Relaxed surfaces of BaCoO3 (Pm-3m)

Miller indices refer to the conventional cell with roughly a = 4.0 Å. A slab's termination, or an adsorbate's site, needn't be the most stable one. Unless it was free, the lattice is the bulk crystal's, which may come from another functional.

A (211) slab (7 Ba, 7 Co and 21 O atoms, net moment 22.3 μB), relaxed in r2SCAN with the first 13 atoms held:
35
Lattice="5.5427 0 0 0 6.7883 0 0 0 27.0002" pbc="T T F"
Co 0 1.131 11.9
Ba 0 4.526 11.9
O 2.771 4.526 11.9
O 1.386 0 12.7
O 4.157 0 12.7
O 0 2.263 13.5
Ba 2.771 2.263 13.5
Co 2.771 5.657 13.5
O 1.386 4.526 14.3
O 4.157 4.526 14.3
Ba 0 0 15.1
O 2.771 0 15.1
Co 0 3.394 15.1
O 0.022 6.628 7.595
Ba 0.003 2.302 8.657
O 2.774 2.429 8.912
Co 0.003 5.641 8.964
O 1.361 4.609 9.418
O 4.187 4.612 9.417
Ba 2.772 0.061 10.337
O 5.542 0.129 10.266
Co 2.772 3.401 10.332
O 1.335 2.26 11.087
O 4.21 2.261 11.089
O 1.335 2.266 15.913
O 4.21 2.265 15.911
Co 2.772 1.125 16.668
O 5.542 4.396 16.734
Ba 2.772 4.464 16.663
O 1.361 6.705 17.582
O 4.187 6.702 17.583
Co 0.003 5.673 18.037
O 2.774 2.096 18.088
Ba 0.003 2.223 18.343
O 0.022 4.686 19.405

A (211) slab (7 Ba, 7 Co and 21 O atoms, net moment 23.6 μB), relaxed in r2SCAN with the first 15 atoms held:
35
Lattice="5.5427 0 0 0 6.7883 0 0 0 26.2002" pbc="T T F"
O 1.386 2.263 11.1
O 4.157 2.263 11.1
Co 0 1.131 11.9
Ba 0 4.526 11.9
O 2.771 4.526 11.9
O 1.386 0 12.7
O 4.157 0 12.7
O 0 2.263 13.5
Ba 2.771 2.263 13.5
Co 2.771 5.657 13.5
O 1.386 4.526 14.3
O 4.157 4.526 14.3
Ba 0 0 15.1
O 2.771 0 15.1
Co 0 3.394 15.1
O 1.091 6.544 7.84
O 4.452 6.544 7.84
Ba 0 2.268 8.644
O 2.771 2.511 8.896
Co 0 5.652 8.858
O 1.288 4.6 9.51
O 4.255 4.6 9.51
Ba 2.771 0.053 10.207
O 0 0.16 10.292
Co 2.771 3.429 10.331
O 1.32 2.277 15.942
O 4.223 2.277 15.942
Ba 2.771 4.521 16.628
Co 2.771 1.228 16.74
O 0 4.385 16.998
O 1.438 0.002 17.765
O 4.105 0.002 17.765
Co 0 5.848 17.944
O 2.771 2.276 18.167
Ba 0 2.193 18.307

A (111) slab (10 Ba, 10 Co and 30 O atoms, net moment 31.4 μB), relaxed in r2SCAN with the first 12 atoms held:
50
Lattice="5.5427 0 0 0 9.6002 0 0 0 27.1139" pbc="T T F"
Co 0 3.2 12.426
Co 2.771 8 12.426
O 0 1.6 13.557
Ba 2.771 1.6 13.557
O 1.386 4 13.557
O 4.157 4 13.557
Ba 0 6.4 13.557
O 2.771 6.4 13.557
O 1.386 8.8 13.557
O 4.157 8.8 13.557
Co 0 0 14.688
Co 2.771 4.8 14.688
O 0 8.14 7.465
Co 0 0.033 8.174
Ba 2.771 7.822 8.827
O 1.377 0.744 8.861
O 4.165 0.744 8.861
Ba 0 3.328 9.001
O 2.771 2.958 9.125
O 1.235 5.738 9.185
O 4.308 5.738 9.185
Co 2.771 1.59 10.129
Co 0 6.312 10.25
O 2.771 0.079 11.124
O 1.332 7.264 11.195
O 4.211 7.264 11.195
O 1.318 2.445 11.288
O 4.225 2.445 11.288
Ba 2.771 4.77 11.28
Ba 0 0.059 11.384
O 0 4.773 11.403
Ba 0 3.141 15.73
O 0 8.027 15.711
O 1.318 0.755 15.826
O 4.225 0.755 15.826
Ba 2.771 8.03 15.834
O 1.332 5.536 15.919
O 4.211 5.536 15.919
O 2.771 3.121 15.99
Co 0 6.488 16.864
Co 2.771 1.61 16.985
O 1.235 7.062 17.929
O 4.308 7.062 17.929
O 2.771 0.242 17.989
Ba 0 9.473 18.113
O 1.377 2.456 18.253
O 4.165 2.456 18.253
Ba 2.771 4.978 18.287
Co 0 3.167 18.94
O 0 4.66 19.649

A (221) slab (16 Ba, 16 Co and 48 O atoms, net moment 49.1 μB), relaxed in r2SCAN with the first 34 atoms held:
80
Lattice="8.7637 0 0 -3.5055 10.5165 0 0 0 26.2513" pbc="T T F"
O 6.135 2.045 11.166
Ba 5.258 4.674 11.166
O 4.382 7.303 11.166
Ba 3.505 9.932 11.166
O 4.382 0 11.819
Co -0.876 2.629 11.819
O 3.505 2.629 11.819
O 2.629 5.258 11.819
Co -2.629 7.887 11.819
O 1.753 7.887 11.819
Ba 1.753 0.584 12.472
O 0.876 3.213 12.472
Ba 0 5.842 12.472
O -0.876 8.472 12.472
O 7.887 1.168 13.126
Co 2.629 3.798 13.126
O 7.011 3.798 13.126
O 6.135 6.427 13.126
Co 0.876 9.056 13.126
O 5.258 9.056 13.126
Ba 5.258 1.753 13.779
O 4.382 4.382 13.779
Ba 3.505 7.011 13.779
O 2.629 9.64 13.779
O 2.629 2.337 14.432
O 1.753 4.966 14.432
Co 6.135 4.966 14.432
O 0.876 7.595 14.432
O 0 10.224 14.432
Co 4.382 10.224 14.432
O 0.876 0.292 15.085
Ba 0 2.921 15.085
O -0.876 5.55 15.085
Ba -1.753 8.179 15.085
O 6.829 0.209 6.802
O -1.976 9.605 7.948
Co 2.625 9.871 8.02
O 0.006 4.562 8.07
Ba 6.83 2.592 8.259
O 6.402 5.198 8.537
Ba 5.221 7.458 8.495
O 2.693 8.374 8.837
O 5.312 0.335 9.104
Co -0.78 5.602 9.142
Co 1.171 0.091 9.275
O 4.382 2.715 9.367
O 3.321 5.795 9.356
O -0.061 1.277 9.597
Ba 1.831 3.555 9.727
Ba 0.078 8.738 9.82
O 2.645 0.869 9.873
O 0.768 6.195 9.925
O -1.716 6.775 10.394
O -2.719 9.314 10.502
Co 4.4 1.502 10.571
O -0.8 3.763 10.561
Co 2.576 6.679 10.586
Co 2.648 0.869 15.677
O 5.397 5.87 15.667
Co 0.872 6.154 15.684
O 7.106 0.911 15.788
O 4.273 8.748 15.91
O 2.689 6.748 16.348
O 4.308 1.552 16.361
O 6.249 3.396 16.373
Ba 3.472 4.111 16.483
Ba 1.624 9.265 16.474
Co 6.017 1.757 16.926
O 0.132 7.121 16.884
O -0.917 10.22 16.901
Co 4.269 7.271 17.117
O 0.826 4.665 17.165
O 1.56 2.141 17.421
O 5.775 7.913 17.734
Ba -3.442 10.414 17.766
Ba -1.764 5.561 17.938
O 6.231 0.736 18.234
Co 0.698 3.369 18.22
O 4.318 5.946 18.177
O -0.462 3.583 19.371

A (210) slab (12 Ba, 12 Co and 36 O atoms, net moment 40.1 μB), relaxed in r2SCAN with the first 24 atoms held:
60
Lattice="7.8385 0 0 0 8.7637 0 0 0 26.3165" pbc="T T F"
Ba 0 1.753 11.405
Ba 3.919 1.753 11.405
O 1.96 6.135 11.405
O 5.879 6.135 11.405
O 1.96 0 12.282
O 5.879 0 12.282
O 0 4.382 12.282
Co 1.96 4.382 12.282
O 3.919 4.382 12.282
Co 5.879 4.382 12.282
O 1.96 2.629 13.158
O 5.879 2.629 13.158
Ba 0 7.011 13.158
Ba 3.919 7.011 13.158
O 0 0.876 14.035
Co 1.96 0.876 14.035
O 3.919 0.876 14.035
Co 5.879 0.876 14.035
O 1.96 5.258 14.035
O 5.879 5.258 14.035
Ba 0 3.505 14.911
Ba 3.919 3.505 14.911
O 1.96 7.887 14.911
O 5.879 7.887 14.911
O 6.958 2.576 7.782
O 1.866 4.198 7.918
Ba 7.812 0.03 7.957
O 4.029 2.819 8.433
Co 2.251 2.846 8.805
Co 5.695 2.449 8.928
O 1.908 7.202 8.923
O 5.976 7.133 8.997
O 1.827 1.248 9.256
Ba 3.909 5.465 9.51
Ba 0.041 5.283 9.625
O 5.923 0.842 9.659
O 5.911 3.576 10.344
O 1.958 3.555 10.523
O 0.163 7.992 10.54
Co 1.982 7.835 10.566
O 3.771 7.941 10.577
Co 5.865 7.866 10.591
O 7.69 6.081 15.739
Co 1.946 6.156 15.726
O 5.878 1.703 15.793
O 4.082 6.03 15.777
Co 5.901 6.187 15.75
O 1.992 1.682 15.972
O 2.004 4.416 16.657
Ba 3.961 8.739 16.691
Ba 7.829 8.557 16.806
O 5.746 4.01 17.061
O 2.056 6.889 17.32
Co 1.776 2.809 17.388
O 5.827 6.82 17.393
Co 6.17 2.412 17.512
O 0.11 2.44 17.884
O 5.785 1.06 18.399
Ba 3.893 5.229 18.359
O 3.039 2.683 18.534
